Relaxed structures from a DFT study of rutile TiO2; (111) film clamped to the lattice of MoO2

They can include metastable forms, forms that only their symmetry keeps from distorting, and reference structures, such as a clean host or a free molecule. Many lattices were held, and may come from another functional. Learned potentials proposed many of the starting structures, and made any amorphous part.

A crystal, started in the rutile structure (TiO2), loosely relaxed in PBEsol while clamped as a (111) film:
{"group": "C2", "cell": {"a": 13.262, "b": 6.853, "c": 6.499, "beta": 118.3}, "sites": [["O", "2a", 0, 0.1881, 0], ["O", "2a", 0, 0.5632, 0], ["O", "2b", 0, 0.0611, 0.5], ["O", "2b", 0, 0.6785, 0.5], ["O", "4c", 0.1234, 0.8687, 0.317], ["O", "4c", 0.1248, 0.3761, 0.8187], ["O", "4c", 0.1254, 0.8703, 0.932], ["O", "4c", 0.1265, 0.3754, 0.4327], ["O", "4c", 0.2486, 0.176, 0.2486], ["O", "4c", 0.2496, 0.0584, 0.7492], ["Ti", "2a", 0, 0.831, 0], ["Ti", "2b", 0, 0.4145, 0.5], ["Ti", "4c", 0.1252, 0.3589, 0.1252], ["Ti", "4c", 0.1263, 0.8964, 0.6264], ["Ti", "4c", 0.2492, 0.8975, 0.2494]]}

A crystal, started in the rutile structure (TiO2), relaxed in PBEsol while clamped as a (111) film:
{"group": "C2/c", "cell": {"a": 13.254, "b": 6.853, "c": 6.499, "beta": 118.28}, "sites": [["O", "8f", 0.001, 0.2552, 0.0574], ["O", "8f", 0.1257, 0.063, 0.8755], ["O", "8f", 0.1265, 0.4433, 0.8767], ["O", "8f", 0.2491, 0.251, 0.6929], ["Ti", "4c", 0.25, 0.25, 0], ["Ti", "4e", 0, 0.2214, 0.75], ["Ti", "8f", 0.1254, 0.2858, 0.3756]]}

A crystal, started in the rutile structure (TiO2), relaxed in r2SCAN+rVV10 while clamped as a (111) film:
{"group": "C2/c", "cell": {"a": 13.278, "b": 6.856, "c": 6.492, "beta": 118.13}, "sites": [["O", "8f", 0.001, 0.2555, 0.0572], ["O", "8f", 0.1255, 0.0624, 0.8753], ["O", "8f", 0.1267, 0.4436, 0.877], ["O", "8f", 0.2491, 0.251, 0.693], ["Ti", "4c", 0.25, 0.25, 0], ["Ti", "4e", 0, 0.2209, 0.75], ["Ti", "8f", 0.1254, 0.2853, 0.3756]]}

A crystal, started in the rutile structure (TiO2), relaxed in LDA while clamped as a (111) film:
{"group": "C2/c", "cell": {"a": 13.128, "b": 6.808, "c": 6.45, "beta": 118.14}, "sites": [["O", "8f", 0.0013, 0.2546, 0.0572], ["O", "8f", 0.126, 0.0611, 0.8757], ["O", "8f", 0.126, 0.4431, 0.8763], ["O", "8f", 0.2488, 0.2512, 0.693], ["Ti", "4c", 0.25, 0.25, 0], ["Ti", "4e", 0, 0.2215, 0.75], ["Ti", "8f", 0.1253, 0.2845, 0.3755]]}
